Relaxed surfaces of RhTaO4 (I41md)

Miller indices refer to the conventional cell with roughly a = 6.6 Å, c = 6.0 Å. A slab's termination, or an adsorbate's site, needn't be the most stable one. Unless it was free, the lattice is the bulk crystal's, which may come from another functional.

A (100) slab (32 O, 8 Rh and 8 Ta atoms), relaxed in r2SCAN:
48
Lattice="6.0311 0 0 0 6.6811 0 0 0 27.6151" pbc="T T F"
O 4.519 0 7.326
O 1.525 0 7.487
Ta 3.087 0 8.469
Rh 5.988 0 8.727
O 5.909 2.022 8.692
O 3.071 2.077 8.681
O 3.071 4.605 8.681
O 5.909 4.66 8.692
Rh 1.451 3.341 8.845
Ta 4.544 3.341 9.055
O 4.383 0 10.034
O 1.52 0 10.061
O 1.428 3.341 10.805
O 4.554 3.341 10.904
Ta 1.57 0 11.937
Rh 4.516 0 12.025
O 0.052 1.339 12.103
O 2.95 1.34 12.117
O 0.052 5.342 12.103
O 2.95 5.341 12.117
Rh 2.998 3.341 12.172
Ta 0.108 3.341 12.312
O 4.577 3.341 13.467
O 1.496 3.341 13.567
O 4.511 0 14.048
O 1.561 0 14.148
Ta 3.124 0 15.303
Rh 6.013 0 15.443
O 3.068 2.002 15.512
O 5.966 2 15.499
O 3.068 4.679 15.512
O 5.966 4.681 15.499
Rh 1.501 3.341 15.59
Ta 4.586 3.341 15.678
O 1.539 0 16.711
O 4.444 0 16.811
O 1.368 3.341 17.581
O 4.536 3.341 17.554
Ta 1.528 0 18.56
Rh 4.466 0 18.77
O 0.056 1.264 18.934
O 2.893 1.319 18.923
Rh 2.973 3.341 18.888
O 0.056 5.417 18.934
O 2.893 5.362 18.923
Ta 0.072 3.341 19.147
O 4.541 3.341 20.128
O 1.504 3.341 20.289
